Relaxed structures: amorphous SiO2/HfO2 with an oxide layer of 50% La and 50% Yb

Each slab has the added oxide between SiO2 below and HfO2 above. Learned potentials melted, quenched and relaxed it. DFT then relaxed only its middle, for up to 12 steps.

A slab (Hf24La4O108Si24Yb4), relaxed in r2SCAN:
164
Lattice="10.5 0 0 0 10.5 0 0 0 29" pbc="T T F"
O 8.038 7.598 5.086
O 9.515 9.741 5.109
O 1.297 8.131 5.172
O 1.598 0.231 5.336
O 1.614 5.299 5.289
O 8.597 4.931 5.472
O 2.584 2.646 5.586
O 6.602 9.758 5.565
Si 8.099 9.102 5.716
Si 0.568 9.525 5.669
O 4.185 0.449 6.047
Si 1.216 6.733 6.013
O 0.085 3.268 6.084
Si 1.607 3.85 6.094
Si 8.619 6.443 6.05
Si 2.69 1.112 6.169
Si 9.147 3.828 6.548
O 10.165 6.702 6.452
O 7.977 2.748 6.713
Si 5.559 10.349 6.705
O 2.138 6.81 7.348
O 8.351 9.051 7.328
O 0.426 9.484 7.296
O 7.773 6.522 7.423
O 6.371 1.012 7.452
O 2.039 4.202 7.612
O 2.243 1.185 7.738
O 9.152 0.88 7.913
Si 7.746 1.691 7.909
O 5.19 9.317 7.937
O 9.245 4.48 8.056
Si 9.56 9.828 8.084
Si 2.451 5.575 8.36
Si 8.066 5.465 8.603
O 4.051 5.562 8.606
O 6.657 4.666 8.683
Si 1.992 1.616 9.284
O 6.013 7.102 9.301
Si 5.667 8.673 9.315
O 7.479 2.118 9.446
Si 5.45 5.573 9.364
O 0.725 2.648 9.648
O 9.611 9.372 9.61
O 1.778 5.274 9.829
O 3.058 2.744 9.9
O 6.949 9.465 9.915
O 8.517 6.133 10.022
O 1.832 0.276 10.197
O 4.357 8.821 10.235
Si 1.78 3.717 10.378
Si 8.388 9.535 10.662
O 5.187 5.197 10.913
Si 7.683 1.979 11.045
O 8.473 0.513 11.342
O 8.532 3.174 11.634
Si 8.488 6.659 11.571
O 8.547 8.296 11.673
Si 4.157 8.777 11.824
Si 1.693 10.434 11.8
O 6.286 1.705 11.866
O 1.643 3.785 11.989
O 2.567 9.034 12.066
Si 5.495 5.953 12.323
O 7.098 6.277 12.329
O 4.622 7.346 12.409
O 0.289 9.983 12.414
O 9.675 6.076 12.483
O 4.923 10.013 12.45
O 2.267 1.245 12.576
Si 5.849 0.678 13.053
Si 1.762 2.663 13.217
Yb 9.294 4.062 13.369
O 5.185 5.07 13.589
O 0.224 2.516 13.729
La 0.886 7.689 13.672
O 7.06 10.381 13.821
La 9.288 0.577 13.88
O 5.117 1.375 14.31
O 8.049 2.638 14.375
O 2.665 3.169 14.414
O 2.063 9.165 15.001
La 4.73 3.542 15.087
O 1.375 6.114 15.11
O 9.516 8.529 15.083
O 9.153 5.004 15.501
Yb 6.355 0.211 15.873
Yb 8.044 6.761 16.001
O 8.519 0.655 16.326
Yb 8.162 3.228 16.332
O 6.569 5.148 16.481
O 7.264 8.844 16.64
O 6.035 2.178 16.736
Hf 2.565 9.398 16.775
O 4.649 9.417 16.848
Hf 9.372 9.372 16.859
La 0.698 5.429 16.985
O 0.541 0.001 17.074
O 9.563 7.184 17.476
O 9.906 3.218 17.729
O 2.201 7.715 17.825
O 2.673 0.619 17.979
O 2.007 3.351 17.984
Hf 0.767 1.726 18.219
O 7.246 7.039 18.205
Hf 5.911 8.665 18.291
O 7.386 3.615 18.429
Hf 6.146 5.361 18.422
O 6.601 0.198 18.501
O 4.734 3.946 18.644
O 4.764 6.831 18.64
Hf 5.93 2.15 18.716
O 9.358 9.169 18.998
Hf 8.726 7.136 19.523
O 9.699 1.568 19.575
Hf 3.041 3.552 19.64
O 9.758 5.394 19.574
Hf 3.049 7.379 19.592
O 4.398 9.094 19.619
Hf 8.894 3.598 19.698
Hf 3.201 0.139 19.814
Hf 8.232 0.107 19.795
O 4.367 1.804 19.89
O 2.36 5.456 20.042
O 1.794 1.887 20.142
O 7.236 5.45 20.19
O 7.183 8.802 20.189
O 1.927 9.003 20.235
O 7.271 1.969 20.259
O 3.159 0.17 21.823
O 8.41 0.17 21.827
O 3.157 3.67 21.825
O 8.409 3.669 21.829
O 3.159 7.17 21.822
O 8.411 7.168 21.828
O 0.631 0.17 22.016
O 5.881 0.17 22.02
O 0.629 3.67 22.02
O 5.879 3.668 22.019
O 0.63 7.17 22.019
O 5.883 7.168 22.019
Hf 1.745 1.921 22.306
Hf 6.997 1.92 22.312
Hf 1.745 5.421 22.306
Hf 6.996 5.418 22.31
Hf 1.746 8.92 22.304
Hf 6.997 8.919 22.309
Hf 4.409 0.168 23.409
Hf 9.662 0.168 23.41
Hf 4.408 3.667 23.41
Hf 9.659 3.669 23.413
Hf 4.41 7.168 23.406
Hf 9.66 7.169 23.412
O 0.307 1.918 23.833
O 3.114 1.921 23.781
O 5.556 1.919 23.836
O 8.366 1.921 23.787
O 0.307 5.42 23.834
O 3.113 5.424 23.78
O 5.554 5.417 23.832
O 8.364 5.421 23.786
O 0.308 8.92 23.832
O 3.115 8.923 23.779
O 5.556 8.918 23.832
O 8.365 8.922 23.785

A slab (Hf24La4O108Si24Yb4), relaxed in r2SCAN:
164
Lattice="10.5 0 0 0 10.5 0 0 0 29" pbc="T T F"
O 3.55 8.438 5.03
O 6.117 7.909 5.092
O 0.806 8.001 5.225
O 8.722 7.001 5.263
O 2.307 5.9 5.471
O 5.354 0.035 5.689
O 6.654 5.325 5.732
Si 2.321 7.546 5.652
Si 4.986 8.916 5.717
Si 7.18 6.887 5.822
O 6.625 2.439 6.094
Si 10.06 7.42 6.129
Si 6.469 0.862 6.614
O 7.717 10.283 6.558
O 0.992 3.598 6.665
Si 6.401 3.985 6.675
Si 1.484 5.181 6.72
O 0.138 6.085 6.889
O 4.889 4.062 7.245
O 9.618 8.591 7.181
O 7.299 7.582 7.308
O 2.421 7.739 7.267
O 4.834 8.659 7.323
Si 8.091 9.01 7.545
O 7.447 4.266 7.874
O 2.571 5.163 7.946
Si 1.266 2.675 8
O 0.709 1.144 8.113
Si 3.432 8.661 8.117
O 2.777 10.134 8.11
O 6.251 1.048 8.239
O 2.889 2.609 8.191
Si 3.678 4.028 8.311
O 7.597 9.416 9.03
Si 1.685 0.21 9.121
O 0.497 3.345 9.288
Si 7.851 4.989 9.28
O 9.256 5.877 9.33
Si 6.699 0.18 9.541
O 3.227 8.086 9.636
O 4.188 4.278 9.792
O 0.954 9.451 9.865
O 8.379 3.652 10.1
O 6.801 5.885 10.056
O 5.25 10.333 10.205
O 2.612 0.822 10.343
Si 9.925 3.422 10.499
O 0.828 6.939 10.499
Si 1.817 8.188 10.467
O 7.693 0.891 10.566
Si 9.918 6.201 10.788
Si 4.092 0.642 11.036
O 4.607 2.144 11.286
Si 4.22 3.739 11.305
O 10.396 4.707 11.426
O 9.869 2.138 11.495
Si 8.47 1.311 11.921
O 5.633 4.434 11.884
O 8.966 6.874 11.886
Yb 6.763 6.575 12.035
O 2.291 8.296 12.035
O 2.914 4.062 12.141
O 4.86 7.569 12.209
O 3.971 10.244 12.402
O 7.385 2.305 12.631
Si 3.796 8.632 12.717
O 8.914 0.174 12.918
Si 6.404 3.504 13.002
La 1.253 3.685 13.603
O 7.376 4.612 13.707
O 5.13 3.019 13.842
O 6.711 7.92 13.989
La 0.821 7.736 14.105
O 0.947 9.973 14.064
O 3.465 8.504 14.328
Yb 9.724 0.434 14.842
O 2.57 2.233 14.843
O 9.62 2.557 14.772
O 1.717 5.527 14.955
Si 7.496 8.794 15.075
O 9.059 8.195 15.207
Hf 8.19 3.743 15.413
Yb 2.545 10.449 15.352
O 7.562 10.381 15.359
Hf 4.364 2.705 15.578
La 4.91 6.735 15.561
O 9.599 5.154 15.853
O 6.515 2.754 16.032
O 4.537 0.793 16.082
O 6.997 5.396 16.166
O 1.362 8.474 16.261
O 0.858 0.771 16.515
O 6.852 8.1 16.465
O 4.487 4.513 16.554
Hf 8.559 6.679 16.576
Yb 6.435 0.84 17.132
La 1.193 5.032 17.279
O 8.137 3.319 17.774
Hf 6.212 4.301 17.792
O 4.903 7.092 17.824
O 9.994 6.822 17.948
Si 1.552 8.479 17.862
O 2.705 9.749 17.998
O 2.376 2.837 18.071
O 7.966 9.862 18.081
O 2.206 6.974 18.175
Hf 1.504 1.027 18.297
O 5.332 2.5 18.39
O 7.506 6.351 18.377
O 5.443 10.006 18.465
Hf 6.542 8.276 18.594
O 0.407 9.283 18.773
O 10.325 1.391 19.245
O 10.267 4.533 19.271
O 5.046 4.832 19.358
Hf 3.783 3.142 19.546
Hf 3.844 6.534 19.545
Hf 8.99 2.973 19.559
Hf 9.073 6.163 19.644
Hf 9.165 10.083 19.576
Hf 3.952 9.735 19.704
O 2.966 1.125 19.998
O 7.966 1.211 20.121
O 2.677 4.796 20.064
O 5.228 8.072 20.098
O 8.163 8.21 20.065
O 7.858 4.6 20.164
O 2.7 8.235 20.181
O 3.887 2.947 21.741
O 9.136 2.944 21.739
O 3.888 6.436 21.74
O 9.136 6.441 21.739
O 3.89 9.937 21.735
O 9.143 9.939 21.739
O 1.357 2.94 21.93
O 6.608 2.941 21.933
O 1.358 6.439 21.93
O 6.609 6.439 21.936
O 1.363 9.94 21.938
O 6.613 9.938 21.928
Hf 2.474 1.191 22.22
Hf 7.726 1.191 22.216
Hf 2.478 4.69 22.222
Hf 7.726 4.69 22.222
Hf 2.477 8.188 22.218
Hf 7.729 8.189 22.221
Hf 5.139 2.94 23.326
Hf 10.388 2.94 23.324
Hf 5.14 6.438 23.327
Hf 10.391 6.439 23.325
Hf 5.142 9.937 23.319
Hf 10.39 9.939 23.327
O 1.033 1.191 23.749
O 3.843 1.192 23.691
O 6.284 1.187 23.741
O 9.091 1.193 23.692
O 1.038 4.687 23.748
O 3.844 4.697 23.7
O 9.095 4.697 23.697
O 1.039 8.187 23.747
O 3.846 8.19 23.69
O 6.289 8.191 23.748
O 9.097 8.192 23.697
O 6.288 4.686 23.751

A slab (Hf24La4O108Si24Yb4), relaxed in r2SCAN:
164
Lattice="10.5 0 0 0 10.5 0 0 0 29" pbc="T T F"
O 10.174 3.996 5.264
O 0.719 6.55 5.332
O 10.313 9.225 5.424
O 7.575 3.194 5.566
O 2.319 4.42 5.642
O 6.128 1.006 5.742
O 9.475 1.37 5.655
O 4.923 3.544 5.916
Si 0.816 5 5.896
Si 9.132 2.937 5.972
Si 0.765 8.012 6.035
O 2.261 8.677 6.095
Si 6.217 2.586 6.243
O 4.152 6.164 6.184
Si 10.264 0.127 6.309
O 5.412 8.695 6.318
Si 3.755 4.588 6.415
O 3.888 0.28 6.495
O 1.303 0.606 6.524
Si 5.433 10.312 6.636
Si 2.505 10.096 6.897
Si 4.936 7.294 7.061
O 0.504 5.069 7.494
O 6.242 6.45 7.508
O 9.269 3.171 7.576
O 0.287 7.834 7.579
O 9.679 10.195 7.771
O 6.409 2.52 7.868
O 8.171 8.088 7.929
O 3.454 4.271 7.979
O 6.099 10.469 8.119
Si 9.619 8.668 8.329
Si 9.75 4.507 8.361
O 4.032 7.667 8.365
O 8.523 5.543 8.488
Si 7.463 6.754 8.501
O 2.544 9.824 8.489
Si 6.594 1.3 8.929
Si 3.049 8.472 9.342
Si 3.001 3.613 9.355
O 8.093 1.317 9.452
O 2.37 2.224 9.563
O 10.389 4.232 9.818
O 1.857 7.481 9.774
O 9.891 8.338 9.882
O 7.098 7.235 10.032
O 5.529 1.652 10.104
O 3.317 4.568 10.558
O 3.796 8.916 10.724
Si 0.629 7.782 10.828
O 7.823 9.806 10.915
Si 8.29 0.841 10.996
Si 7.428 8.265 11.3
Si 0.017 4.635 11.395
La 1.626 0.701 11.452
O 9.761 1.18 11.486
O 0.298 6.294 11.509
Si 5.752 2.272 11.61
O 5.583 3.909 11.579
O 4.474 6.502 11.721
O 1.043 8.998 11.766
O 7.339 1.867 11.908
Si 4.29 4.892 11.871
Si 4.492 8.098 11.996
O 6.024 8.531 12.069
O 0.937 3.635 12.246
O 9.112 4.435 12.199
O 8.463 7.696 12.354
O 4.693 1.591 12.592
Yb 9.628 2.519 13.27
O 3.668 4.552 13.275
O 3.831 8.604 13.374
O 0.844 1.222 13.464
Yb 9.164 6.148 13.526
O 7.935 1.135 14.547
O 7.893 4.519 14.643
O 0.357 6.099 14.767
La 4.639 1.413 14.872
La 2.213 4.757 14.94
Si 3.765 8.76 15.02
O 2.717 10.044 15.2
Hf 1.236 0.967 15.328
O 2.651 2.429 15.295
O 8.247 7.005 15.376
O 10.212 2.736 15.574
O 3.535 7.242 15.602
O 5.173 9.5 15.614
Yb 7.925 9.789 15.623
Si 7.454 5.616 15.768
O 10.073 10.301 15.813
Yb 7.867 2.58 15.965
O 5.928 5.973 16.019
O 5.772 3.04 16.076
La 10.268 6.798 16.911
O 6.831 0.53 17.076
O 8.264 4.898 17.109
O 0.9 4.768 17.347
O 1.177 1.343 17.435
O 3.518 4.927 17.358
Hf 4.678 6.747 17.378
O 8.771 8.835 17.444
O 1.008 8.631 17.48
O 4.128 1.406 17.628
O 9.052 1.554 17.649
O 3.685 8.593 17.683
Hf 0.007 3.049 17.756
Hf 4.946 3.476 17.828
Hf 5.094 10.035 17.883
Hf 10.354 10.185 17.863
O 6.14 8.093 17.968
O 5.835 5.277 18.514
O 6.654 2.94 18.79
Hf 2.256 5.028 19.041
Hf 7.652 1.254 19.067
Hf 2.571 1.393 19.065
Hf 7.666 4.838 19.081
O 1.165 6.679 19.146
Hf 2.272 8.418 19.081
Hf 7.698 8.512 19.086
O 1.354 3.114 19.234
O 9.135 3.38 19.426
O 3.696 6.667 19.424
O 8.579 6.674 19.392
O 6.455 10.196 19.431
O 1.292 10.266 19.376
O 3.82 3.208 19.533
O 9.044 10.183 19.548
O 3.819 10.241 19.568
O 2.601 1.464 21.169
O 7.852 1.466 21.174
O 2.592 4.95 21.172
O 7.842 4.95 21.174
O 2.599 8.454 21.171
O 7.851 8.454 21.172
O 5.126 1.459 21.366
O 10.375 1.456 21.364
O 5.118 4.958 21.373
O 10.369 4.952 21.368
O 5.121 8.455 21.367
O 10.375 8.451 21.36
Hf 4.005 3.207 21.659
Hf 9.252 3.203 21.66
Hf 4.005 6.706 21.659
Hf 9.257 6.702 21.656
Hf 4.011 10.209 21.655
Hf 9.262 10.203 21.654
Hf 1.343 1.455 22.752
Hf 6.594 1.458 22.756
Hf 1.338 4.951 22.756
Hf 6.589 4.956 22.759
Hf 1.341 8.451 22.752
Hf 6.592 8.456 22.753
O 2.629 3.204 23.13
O 7.879 3.207 23.135
O 2.63 6.703 23.127
O 7.882 6.704 23.125
O 2.633 10.207 23.12
O 7.885 10.208 23.12
O 0.188 3.202 23.186
O 5.438 3.207 23.188
O 0.19 6.704 23.184
O 5.44 6.71 23.189
O 0.194 10.201 23.179
O 5.445 10.207 23.182

A slab (Hf24La4O108Si24Yb4), relaxed in r2SCAN:
164
Lattice="10.5 0 0 0 10.5 0 0 0 30" pbc="T T F"
O 3.506 0.895 5.497
O 6.03 0.002 5.624
O 0.724 1.404 5.647
O 8.492 1.073 5.725
O 3.828 8.836 5.936
Si 4.524 10.298 6.16
Si 2.151 1.126 6.379
Si 9.848 1.529 6.504
O 1.508 7.546 6.497
Si 7.138 0.727 6.569
O 4.62 3.964 6.609
O 7.426 4.479 6.553
O 1.972 4.996 6.706
O 9.909 5.659 6.787
O 9.697 3.078 6.911
Si 2.565 8.672 6.98
O 6.497 2.115 7.14
O 1.912 10.171 7.101
Si 6.124 3.7 7.212
Si 0.924 6.165 7.171
O 2.488 2.455 7.275
Si 3.104 3.962 7.276
Si 8.919 4.444 7.259
O 4.598 0.019 7.798
O 9.974 0.565 7.817
O 7.571 10.186 7.753
O 3.237 8.404 8.454
Si 8.942 10.105 8.635
O 3.309 4.565 8.741
O 0.801 6.593 8.74
O 6.092 4.233 8.755
O 8.658 4.427 8.877
O 9.435 8.549 8.87
Si 4.135 9.627 9.083
Si 7.26 4.848 9.673
Si 10.41 7.549 9.666
O 5.52 8.903 9.664
O 6.697 6.384 9.927
O 8.906 0.233 10.146
O 3.447 10.479 10.226
Si 3.266 4.087 10.324
O 2.89 2.499 10.419
O 0.971 8.472 10.466
Si 5.992 7.68 10.622
O 9.368 6.798 10.681
O 5.399 1.742 10.867
Si 3.787 1.325 11.081
O 7.215 3.999 11.05
O 2.161 4.962 11.103
O 4.658 4.193 11.213
O 4.594 7.406 11.45
Si 9.406 0.9 11.582
Si 5.897 3.174 11.591
O 7.21 8.217 11.626
O 9.595 2.475 11.711
O 0.453 0.223 11.946
Si 0.771 9.127 11.925
Si 8.691 7.545 11.974
O 9.846 8.561 12.49
O 3.686 0.952 12.633
O 8.232 0.567 12.681
Si 1.918 5.024 12.73
Si 3.596 7.655 12.714
O 2.15 8.663 12.712
O 6.382 2.682 13.042
O 0.4 5.567 12.954
La 6.05 0.145 13.192
O 2.894 6.28 13.204
O 8.485 6.536 13.206
Yb 8.609 2.922 13.538
O 2.199 3.673 13.5
O 4.356 8.301 13.949
Si 9.809 6.013 14.068
La 1.819 1.571 14.282
O 10.117 1.933 14.558
O 9.189 4.728 14.819
O 10.467 7.173 14.997
Yb 2.244 8.164 15.151
O 5.666 0.856 15.294
O 0.772 9.842 15.507
O 5.339 3.762 15.587
O 7.655 2.489 15.88
O 8.403 9.883 15.863
Si 6.01 2.364 15.981
O 3.315 9.886 15.959
O 2.841 6.327 16.12
Yb 9.421 1.199 16.375
La 5.058 5.977 16.427
Hf 9.7 8.587 16.387
O 1.482 1.669 16.743
O 5.762 8.253 17.106
Hf 5.154 10.091 17.072
La 8.66 4.686 17.162
O 8.488 7.249 17.154
O 1.325 8.118 17.331
Hf 1.774 10.291 17.338
O 5.377 1.861 17.439
O 9.782 2.77 17.826
Hf 1.962 6.342 17.962
O 10.165 10.01 17.993
O 6.258 4.733 18.13
O 0.407 5.04 18.162
O 2.991 3.735 18.251
O 3.579 9.996 18.336
Hf 1.169 2.892 18.537
O 3.861 6.482 18.556
O 6.559 10.22 18.747
Yb 7.307 8.048 18.878
Hf 4.785 3.13 18.953
O 1.542 0.983 19.291
O 8.572 6.113 19.434
O 6.719 2.834 19.687
O 1.681 6.46 20.03
O 4.572 1.471 20.137
Hf 6.98 4.939 20.111
O 6.013 6.785 20.063
Hf 10.148 10.249 20.078
Hf 6.899 0.973 20.25
O 8.822 1.169 20.238
Hf 10.37 5.346 20.218
Hf 3.237 10.411 20.232
O 1.049 3.707 20.436
Hf 4.042 6.614 20.464
O 8.652 8.988 20.497
O 4.87 4.5 20.56
O 4.498 8.831 20.66
O 1.487 9.361 20.681
O 8.706 4.08 20.756
O 3.246 5.21 22.269
O 6.75 5.209 22.265
O 10.261 5.209 22.269
O 3.254 10.458 22.277
O 6.758 10.459 22.279
O 10.259 10.46 22.273
O 3.257 2.682 22.47
O 6.762 2.684 22.467
O 10.26 2.683 22.471
O 3.253 7.934 22.47
O 6.755 7.933 22.461
O 10.254 7.934 22.464
Hf 1.508 3.8 22.757
Hf 5.007 3.799 22.751
Hf 8.511 3.798 22.754
Hf 1.504 9.051 22.758
Hf 5.005 9.051 22.761
Hf 8.506 9.051 22.757
Hf 6.753 6.463 23.85
Hf 3.259 1.213 23.86
Hf 6.76 1.216 23.86
Hf 10.26 1.212 23.861
Hf 3.251 6.461 23.855
Hf 10.254 6.465 23.854
O 1.504 5.171 24.231
O 5.001 5.17 24.22
O 8.504 5.173 24.221
O 1.506 10.42 24.232
O 5.008 10.421 24.234
O 8.513 10.42 24.23
O 1.51 2.362 24.288
O 5.011 2.363 24.28
O 8.509 2.363 24.287
O 1.5 7.613 24.284
O 5.006 7.61 24.282
O 8.501 7.613 24.281

A slab (Hf24La4O108Si24Yb4), relaxed in r2SCAN:
164
Lattice="10.5 0 0 0 10.5 0 0 0 29" pbc="T T F"
O 4.682 3.587 5.113
O 3.889 1.062 5.197
O 7.399 4.626 5.225
O 5.248 6.187 5.19
O 4.439 8.883 5.287
O 2.062 2.992 5.55
O 0.279 1.008 5.63
Si 5.783 4.693 5.608
Si 3.622 2.554 5.836
O 9.86 3.636 5.801
O 8.658 9.953 5.886
O 9.553 6.292 5.959
Si 5.192 7.603 5.985
Si 4.602 10.347 5.994
Si 0.587 2.57 6.122
Si 8.778 4.847 6.125
O 6.201 0.14 6.162
O 6.732 8.081 6.262
O 0.325 8.695 6.397
Si 10.162 10.208 6.427
Si 7.301 9.563 6.665
Si 10.303 7.266 7.05
O 5.727 4.439 7.201
O 4.367 7.405 7.355
O 3.867 2.398 7.456
O 4.069 10.345 7.54
O 0.714 2.523 7.737
O 8.222 4.952 7.672
O 1.017 6.368 7.666
O 10.142 0.188 7.981
O 9.318 7.638 8.295
O 7.586 9.566 8.267
Si 6.739 4.906 8.358
Si 4.22 1.172 8.482
Si 10.347 1.604 8.748
Si 4.479 6.776 8.829
O 8.882 2.258 8.902
O 3.261 5.785 9.03
O 5.987 6.149 9
Si 1.625 5.909 9.139
O 5.568 1.285 9.324
Si 8.509 8.653 9.264
O 3.03 0.968 9.627
O 6.873 3.861 9.596
O 1.068 4.528 9.65
O 4.682 7.971 9.94
Si 8.074 2.9 10.14
O 0.521 1.644 10.187
O 9.589 9.411 10.204
O 1.407 7.046 10.31
O 7.468 7.921 10.298
Si 1.951 1.073 10.804
Si 5.984 1.003 10.893
Si 5.957 8.304 10.921
O 7.475 1.664 11.004
O 8.969 3.845 11.081
O 5.976 9.91 11.162
Yb 0.571 3.701 11.477
O 1.357 10.208 11.496
Si 10.341 9.528 11.639
Si 1.294 6.947 11.949
O 5.135 1.83 11.974
O 2.168 2.162 11.956
La 7.686 5.595 12.332
O 5.898 7.396 12.25
O 0.162 8.094 12.298
O 0.597 5.567 12.468
O 9.348 10.356 12.6
O 2.673 7.055 12.791
O 5.732 4.732 13.136
Hf 6.024 2.63 13.559
O 0.15 3.197 13.576
O 7.933 3.464 13.687
Yb 4.476 6.487 13.68
O 6.897 0.877 14.136
La 1.591 1.173 14.126
O 8.753 6.211 14.208
Hf 8.535 10.342 14.401
O 3.454 0.119 14.463
Si 9.299 3.133 14.472
O 0.116 10.015 14.923
O 4.738 2.814 14.988
O 9.259 1.62 15.069
O 3.338 5.084 15.085
La 0.899 5.371 15.129
O 7.945 8.54 15.241
O 4.917 7.918 15.293
Si 8.741 7.132 15.511
Si 3.657 3.661 15.82
O 9.662 4.008 15.787
O 2.233 2.794 15.965
O 10.29 7.39 15.954
Hf 4.033 9.666 15.994
O 2.398 8.695 16.469
Hf 0.336 9.237 16.716
O 8.033 6.419 16.834
Yb 6.137 7.501 16.996
La 9.625 2.113 17.408
O 4.053 3.688 17.395
O 9.095 10.117 17.387
O 3.939 0.711 17.496
O 1.455 5.575 17.61
O 1.208 0.474 17.707
O 5.33 9.234 17.68
O 4.721 6.282 17.939
Hf 2.648 2.165 18.121
Yb 2.747 7.227 18.124
O 8.518 4.216 18.475
O 0.802 2.98 18.616
O 0.687 8.351 18.556
Hf 8.347 6.219 18.925
O 7.693 8.125 18.857
O 8.094 1.632 18.956
Hf 4.595 4.689 19.247
Hf 4.581 10.229 19.246
Hf 8.214 10.056 19.273
O 5.742 3.08 19.401
Hf 1.249 4.736 19.4
O 3.141 8.858 19.438
Hf 1.341 9.923 19.512
O 2.969 3.511 19.59
O 2.894 0.85 19.868
Hf 7.558 3.282 19.857
O 6.645 5.588 19.866
O 10.032 5.89 19.942
O 2.89 5.953 19.923
O 6.389 0.186 19.962
O 10.002 0.217 19.992
O 1.19 4.56 21.573
O 4.689 4.559 21.572
O 8.184 4.561 21.575
O 1.2 9.81 21.569
O 4.701 9.809 21.574
O 8.195 9.812 21.57
O 1.192 1.839 21.763
O 4.694 1.838 21.77
O 8.192 1.842 21.767
O 1.194 7.088 21.767
O 4.696 7.089 21.769
O 8.194 7.089 21.768
Hf 9.942 0.727 22.049
Hf 2.943 0.725 22.053
Hf 6.444 0.725 22.056
Hf 2.943 5.976 22.054
Hf 6.443 5.974 22.057
Hf 9.942 5.976 22.056
Hf 1.19 3.311 23.156
Hf 4.69 3.313 23.158
Hf 8.19 3.312 23.16
Hf 1.196 8.563 23.155
Hf 4.698 8.562 23.159
Hf 8.197 8.562 23.157
O 2.938 4.61 23.53
O 6.433 4.607 23.533
O 9.935 4.607 23.529
O 2.948 9.861 23.53
O 6.449 9.858 23.532
O 9.946 9.858 23.522
O 2.938 2.167 23.579
O 6.441 2.165 23.584
O 9.942 2.164 23.58
O 2.945 7.419 23.579
O 6.447 7.415 23.584
O 9.947 7.416 23.583

A slab (Hf24La4O108Si24Yb4), relaxed in r2SCAN:
164
Lattice="10.5 0 0 0 10.5 0 0 0 29" pbc="T T F"
O 6.951 3.549 5.09
O 6.337 0.711 5.159
O 8.089 6.135 5.415
O 4.456 2.57 5.46
O 9.718 8.455 5.472
Si 6.037 2.273 5.601
O 7.079 8.586 5.642
O 1.895 8.942 5.624
O 0.237 0.528 5.766
Si 8.378 7.651 6.007
O 2.039 2.406 6.097
Si 7.242 4.876 6.062
Si 0.393 9.435 6.066
O 4.548 9.423 6.131
Si 6.135 9.835 6.081
O 3.613 6.975 6.151
O 5.799 5.492 6.455
Si 3.227 8.515 6.479
O 9.952 2.892 6.588
Si 0.662 1.818 6.673
Si 3.451 2.865 6.716
O 3.433 4.455 6.998
Si 4.321 5.8 7.022
O 6.229 2.314 7.199
O 8.01 4.345 7.407
O 8.595 7.397 7.595
O 6.647 10.227 7.578
O 0.296 9.447 7.679
Si 8.977 3.139 7.87
O 3.767 2.085 8.133
O 2.76 8.645 8.053
Si 6.831 1.205 8.199
O 0.946 1.65 8.283
O 8.358 1.677 8.301
O 4.397 6.359 8.518
Si 1.286 8.733 8.74
O 0.512 7.299 8.917
Si 9.346 7.351 9.027
O 9.826 3.65 9.146
O 5.983 1.521 9.53
Si 4.106 2.773 9.617
Si 0.71 0.885 9.742
O 5.127 4.09 9.688
O 2.661 3.566 9.815
O 8.954 6.021 9.848
O 8.949 8.633 9.911
O 1.411 9.85 9.908
Si 4.784 5.684 9.961
Si 9.855 4.758 10.303
O 9.7 0.596 10.381
O 0.852 5.385 10.621
O 5.82 6.641 10.697
O 7.192 10.434 10.759
O 4.218 1.756 10.92
Si 8.668 9.901 10.864
O 1.373 1.641 10.976
Si 2.273 4.617 10.952
O 3.447 5.743 10.951
Si 5.839 0.956 11.135
O 9.509 4.138 11.732
O 5.083 10.134 11.866
O 6.468 2.056 12.21
Yb 5.365 7.979 12.195
La 2.817 0.174 12.292
O 1.949 4.013 12.407
O 8.853 9.484 12.439
La 10.316 2.096 12.71
Yb 0.165 5.541 13.102
O 3.429 8.113 13.122
O 0.597 10.325 13.232
O 10.435 7.608 13.541
Si 10.021 9.17 13.564
Si 6.784 2.64 13.708
O 6.383 7.006 13.712
O 8.401 2.592 13.937
O 2.958 1.616 14.006
O 6.373 4.259 13.973
O 8.684 5.442 14.051
Si 7.112 5.712 14.322
O 1.972 5.958 14.252
Si 2.777 7.375 14.434
O 0.449 3.666 14.49
Yb 2.591 3.667 14.486
O 6.049 1.746 14.817
O 1.834 8.435 15.244
O 9.519 9.278 15.154
Yb 9.206 3.906 15.545
O 3.94 6.912 15.466
O 5.913 9.37 15.844
La 4.349 0.824 15.889
O 7.048 6.115 15.964
Hf 0.175 7.771 16.122
O 3.368 2.987 16.348
Hf 5.547 7.534 16.367
O 9.735 5.986 16.534
O 8.644 2.231 16.634
La 7.974 10.27 16.798
O 4.803 5.497 17.747
O 1.135 1.587 17.818
O 1.466 7.598 17.755
O 9.571 8.44 17.757
O 6.404 1.323 17.878
Hf 8.228 6.363 17.91
O 6.943 7.931 17.932
O 4.327 8.117 17.999
Hf 2.726 2.734 18.177
O 7.418 4.554 18.169
O 1.908 4.717 18.162
O 3.763 0.938 18.341
Hf 8.001 2.566 18.44
Hf 3.117 6.437 18.388
O 8.913 0.732 18.894
O 9.681 3.235 19.299
O 9.652 6.265 19.337
O 4.3 3.204 19.429
Hf 0.342 8.056 19.366
Hf 0.225 1.237 19.478
Hf 5.298 1.285 19.517
Hf 5.603 4.757 19.451
Hf 0.475 4.696 19.602
Hf 5.623 8.026 19.559
O 1.048 9.88 19.92
O 4.272 6.412 20.003
O 6.861 6.433 19.991
O 1.599 6.515 20.038
O 6.175 9.923 19.973
O 1.552 2.897 20.07
O 6.698 2.872 20.054
O 0.249 1.178 21.661
O 5.497 1.179 21.668
O 0.249 4.679 21.662
O 5.498 4.678 21.668
O 0.249 8.178 21.663
O 5.499 8.178 21.667
O 2.776 1.173 21.863
O 8.024 1.174 21.863
O 2.776 4.674 21.861
O 8.025 4.675 21.862
O 2.777 8.174 21.859
O 8.027 8.173 21.863
Hf 1.664 2.924 22.146
Hf 1.663 6.424 22.145
Hf 1.664 9.924 22.146
Hf 6.912 2.924 22.151
Hf 6.913 6.424 22.151
Hf 6.913 9.923 22.152
Hf 9.501 1.173 23.247
Hf 9.5 4.673 23.248
Hf 9.501 8.172 23.249
Hf 4.249 1.172 23.252
Hf 4.248 4.673 23.252
Hf 4.248 8.172 23.25
O 0.296 2.925 23.618
O 5.545 2.925 23.625
O 0.297 6.426 23.62
O 5.544 6.426 23.625
O 0.296 9.927 23.619
O 5.544 9.925 23.624
O 3.103 2.924 23.674
O 8.356 2.924 23.674
O 3.103 6.423 23.673
O 8.355 6.423 23.676
O 3.104 9.923 23.674
O 8.356 9.923 23.675
